Relaxed structures from a DFT study of the reaction Ta-O + H2 → Ta-H + H-O of one molecule with one Ta-O bond in amorphous Ta2O5

They can include metastable forms, forms that only their symmetry keeps from distorting, and reference structures, such as a clean host or a free molecule. Many lattices were held, and may come from another functional. Learned potentials proposed many of the starting structures, and made any amorphous part.

A cell of the film after the reaction (2 H, 75 O and 30 Ta atoms), relaxed in r2SCAN+rVV10:
107
Lattice="11.6248 -0.4066 0.183 -0.3969 11.5827 -0.0749 0.1841 -0.0758 10.8159" pbc="T T T"
O 0.345 11.282 0.184
O 3.793 11.426 0.257
O 0.499 7.68 0.382
O 7.18 4.012 0.535
O 11.03 4.961 0.457
Ta 4.858 7.645 0.534
O 4.234 4.105 0.82
O 5.718 6.049 0.999
O 3.019 7.302 1.102
O 9.8 9.289 1.054
O 1.524 3.892 1.157
Ta 10.722 -0.36 1.29
Ta 10.28 7.568 1.329
O 3.193 1.947 1.381
O 9.336 3.571 1.451
O 11.162 1.53 1.559
Ta 11.331 3.378 1.746
O 2.192 9.884 1.749
O 8.943 6.355 2.092
Ta 3.451 0.052 2.159
Ta 1.648 8.132 2.168
O 5.147 8.507 2.166
O 5.857 2.586 2.32
Ta 7.586 3.236 2.329
O 7.243 10.766 2.464
Ta 4.076 3.275 2.674
O 11.363 7.795 2.852
O 4.471 10.854 3.034
O 9.903 11 3.045
O 1.664 6.312 3.111
O 1.992 0.415 3.346
O 8.389 1.813 3.298
Ta 5.976 9.683 3.406
O 11.429 3.789 3.516
O 7.581 4.591 3.537
O 7.502 8.291 3.485
O 4.144 1.596 3.71
O 4.61 4.787 3.683
O 2.401 3.339 3.827
Ta 8.704 0.079 3.933
Ta 7.945 6.553 3.909
O 1.842 8.791 4.088
Ta 1.412 4.985 4.332
O 6.927 10.856 4.932
Ta 2.633 1.366 4.98
O 6.402 6.333 5.019
O 9.351 6.564 5.094
O 5.449 8.972 5.132
H 6.659 3.589 5.235
O 9.753 0.517 5.421
O 0.904 2.012 5.475
O 2.866 5.406 5.483
Ta 4.789 5.407 5.583
O 0.121 5.52 5.61
Ta 1.304 9.501 5.694
O 2.205 11.222 5.707
O 5.868 3.771 5.769
O 11.264 10.328 6.137
O 8.548 9.237 6.292
O 3.848 2.1 6.369
O 11.377 7.916 6.428
Ta 6.648 9.53 6.559
Ta 11.135 0.791 6.71
Ta 10.366 6.031 6.735
O 7.138 2.126 6.892
O 4.559 6.806 6.924
O 2.507 8.678 6.852
O 9.051 4.706 7
H 4.425 4.413 7.173
O 10.168 2.302 7.302
Ta 10.114 9.251 7.432
Ta 5.317 2.648 7.514
O 7.042 11.044 7.578
O 4.868 9.701 7.659
O 6.817 8.004 7.849
O 0.827 0.939 7.93
Ta 8.491 3.025 7.903
O 9.468 7.361 7.873
O 10.037 -0.368 7.963
Ta 3.827 8.034 8.108
O 11.475 5.709 8.417
O 5.2 1.006 8.535
O 0.011 9.923 8.535
O 6.664 3.828 8.613
O 2.744 10.641 8.789
O 2.313 7.265 9.023
O 8.354 1.599 9.218
O 8.87 9.37 9.17
Ta 1.102 11.361 9.159
Ta 8.488 -0.257 9.278
O 4.416 3.411 9.292
Ta 7.943 7.66 9.313
O 9.468 3.898 9.447
Ta 4.668 10.909 9.382
O 1.92 4.576 9.62
O 4.857 6.282 9.557
Ta 0.951 6.168 9.696
O 2.249 1.596 9.839
O 7.572 5.775 9.803
O 4.399 8.822 9.886
O 6.456 10.854 10.074
Ta 5.754 4.768 10.211
O 9.677 6.815 10.425
Ta 2.909 3.118 10.562
O 6.855 8.2 10.697
O 9.597 -0.027 10.903
Ta 9.093 4.93 10.857

A cell of the film with the gas or its products, at a minimum along the reaction's path (2 H, 75 O and 30 Ta atoms), relaxed in r2SCAN+rVV10:
107
Lattice="11.4141 -0.3485 -0.2164 -0.3485 11.3218 0.1298 -0.2164 0.1297 11.1286" pbc="T T T"
O 9.53 10.382 -0.042
O 3.515 1.945 0.128
O 10.313 6.486 0.116
H 2.39 3.846 0.153
O 8.62 4.327 0.234
Ta 0.279 0.047 0.51
Ta 8.528 0.599 0.54
H 1.721 3.77 0.472
Ta 5.012 9.998 0.475
O 6.168 5.598 0.617
O 11.259 3.34 0.93
O 6.862 10.722 0.992
O 7.71 2.084 1.319
Ta 6.872 3.879 1.288
Ta 10.317 4.932 1.294
O 8.628 8.288 1.416
O 10.255 0.764 1.508
O 5.133 3.23 1.499
O 5.13 8.57 1.784
O 4.341 11.131 1.943
O 1.48 1.756 1.977
Ta 3.339 2.596 1.962
O 0.612 5.925 2.123
O 0.56 10.525 2.225
O 2.793 4.276 2.485
Ta -0.107 2.525 2.778
O 9.837 3.541 2.791
O 9.301 5.958 2.777
Ta 2.341 6.09 2.937
O 2.128 8.024 2.864
O 7.229 4.374 3.005
O 4.236 6.393 2.974
O 10.835 8.091 3.001
Ta 8.99 7.918 3.299
O 3.852 1.786 3.522
Ta 5.307 7.915 3.512
Ta 4.66 -0.036 3.738
O 7.098 7.441 3.693
Ta 1.09 9.385 3.665
O 8.713 9.835 3.834
O 10.625 1.024 4.038
O 2.598 10.464 4.01
O 5.413 9.766 4.068
O 0.784 3.457 4.161
Ta 8.828 4.54 4.203
O 6.296 1.049 4.281
O 1.954 5.814 4.742
O 8.4 2.865 4.935
O 10.501 4.862 5.144
O -0.089 10.247 5.094
Ta 9.588 10.881 5.082
O 9.504 7.58 5.231
O 4.149 7.871 5.165
O 7.836 5.475 5.541
O 1.299 8.229 5.609
Ta 6.997 1.905 5.729
O 4.289 0.024 5.804
Ta 0.756 4.367 5.866
O 8.617 0.555 6.045
O 5.619 3.141 6.121
O 2.466 3.293 6.196
Ta 2.906 6.993 6.205
O 4.087 5.443 6.319
Ta -0.295 8.849 6.672
O 9.802 9.866 6.746
Ta 8.624 6.614 6.824
Ta 4.031 3.683 7.034
O -0.087 3.335 7.145
O 7.375 7.905 7.091
O 1.488 5.707 7.169
O 6.511 0.707 7.273
O 10.389 7.043 7.48
O 7.974 2.653 7.708
Ta 4.405 11.213 7.657
O 5.191 9.501 7.849
O 3.057 7.442 8.023
Ta 8.512 0.685 8.087
O 4.233 1.82 8.094
O 0.729 9.419 8.106
O 10.324 0.961 8.2
O 8.22 5.352 8.279
O 2.728 10.75 8.64
O 7.66 10.3 8.712
O 1.82 2.153 8.809
O 3.809 4.563 8.751
Ta 6.606 8.638 8.806
O 5.805 6.793 9.013
Ta 0.065 2.865 9.053
Ta 2.073 6.061 9.164
Ta 8.13 3.786 9.273
O 0.947 4.606 9.449
O 9.947 3.526 9.473
O 8.383 8.011 9.594
Ta 3.175 1.157 9.688
Ta 1.6 9.438 9.838
O 8.139 1.477 9.919
O 1.184 7.524 9.917
O 6.253 3.884 9.958
O 4.917 0.176 10.057
Ta 5.095 5.508 10.095
O 5.926 9.01 10.486
O 3.337 6.052 10.643
O -0.009 1.779 10.656
O 1.448 11.288 10.712
O 3.173 9.26 10.862
O -0.134 9.555 10.894
Ta 9.47 8.362 11.005

A cell of the film after the reaction (2 H, 75 O and 30 Ta atoms), relaxed in r2SCAN+rVV10:
107
Lattice="11.4141 -0.3485 -0.2164 -0.3485 11.3218 0.1298 -0.2164 0.1297 11.1286" pbc="T T T"
O 9.527 10.392 -0.014
O 3.309 2.051 0.064
O 8.607 4.271 0.223
O 10.29 6.497 0.16
Ta 0.318 0.028 0.53
Ta 4.924 10.08 0.471
Ta 8.515 0.562 0.552
O 6.174 5.493 0.637
O 11.201 3.385 0.878
O 6.799 10.741 1.006
O 7.784 2.054 1.409
Ta 6.908 3.813 1.362
Ta 10.316 5.004 1.378
O 10.283 0.79 1.472
O 5.187 3.094 1.475
O 8.619 8.317 1.458
O 5.065 8.615 1.802
Ta 3.339 2.585 1.873
O 1.465 1.742 1.999
O 4.261 11.191 1.96
O 2.73 4.333 2.053
O 0.528 10.481 2.241
O 0.536 5.925 2.283
Ta -0.107 2.535 2.762
O 9.848 3.561 2.821
O 9.217 5.965 2.824
O 2.11 7.963 2.813
Ta 2.395 6.046 2.906
O 4.254 6.377 3.035
O 10.812 8.059 3.031
O 7.199 4.326 3.079
Ta 8.958 7.936 3.344
O 3.798 1.836 3.522
Ta 5.278 7.995 3.524
O 7.064 7.506 3.729
Ta 1.083 9.318 3.668
Ta 4.585 0.025 3.759
O 8.725 9.859 3.868
O 10.637 1.047 4.028
O 2.572 10.426 4.012
O 0.834 3.475 4.12
O 5.38 9.838 4.076
O 6.26 1.086 4.294
Ta 8.829 4.52 4.255
O 2.031 5.756 4.716
O 8.421 2.84 4.97
O -0.08 10.24 5.087
Ta 9.622 10.9 5.102
O 10.52 4.847 5.159
O 4.107 7.924 5.166
O 9.487 7.584 5.263
O 7.851 5.458 5.596
O 1.28 8.187 5.578
Ta 7 1.882 5.745
O 4.248 0.053 5.823
Ta 0.785 4.358 5.848
O 8.605 0.533 6.071
O 5.674 3.168 6.163
O 2.498 3.299 6.211
Ta 2.905 6.992 6.208
O 4.121 5.469 6.295
Ta -0.28 8.858 6.686
O 9.835 9.888 6.764
Ta 8.644 6.616 6.864
Ta 4.072 3.722 7.023
O -0.025 3.309 7.146
O 7.379 7.882 7.142
O 1.489 5.693 7.159
O 6.477 0.77 7.332
O 10.404 7.061 7.504
O 8.065 2.672 7.745
Ta 4.371 11.216 7.677
O 5.223 9.527 7.793
O 3.064 7.411 8.027
Ta 8.505 0.686 8.115
O 4.103 1.84 8.076
O 0.772 9.369 8.101
O 10.276 0.969 8.297
O 8.361 5.335 8.344
O 1.388 1.139 8.405
O 3.826 4.599 8.73
O 7.667 10.292 8.736
O 2.791 10.634 8.651
Ta 6.581 8.668 8.829
Ta 0.37 2.662 8.96
O 5.813 6.812 9.075
Ta 2.075 6.027 9.185
H 2.217 2.888 9.34
Ta 8.156 3.771 9.313
O 1.002 4.534 9.481
Ta 2.95 1.216 9.571
O 10.054 3.333 9.609
O 8.343 8.012 9.651
O 6.282 3.896 9.813
O 1.184 7.491 9.935
Ta 1.62 9.411 9.857
O 8.069 1.465 9.961
O 4.735 0.255 10.125
Ta 5.102 5.492 10.104
O 5.862 9.105 10.47
H 10.404 3.363 10.559
O 0.189 1.785 10.679
O 3.35 6.037 10.652
O 1.514 11.186 10.829
O 3.178 9.182 10.88
O -0.166 9.551 10.869
Ta 9.446 8.387 11.032
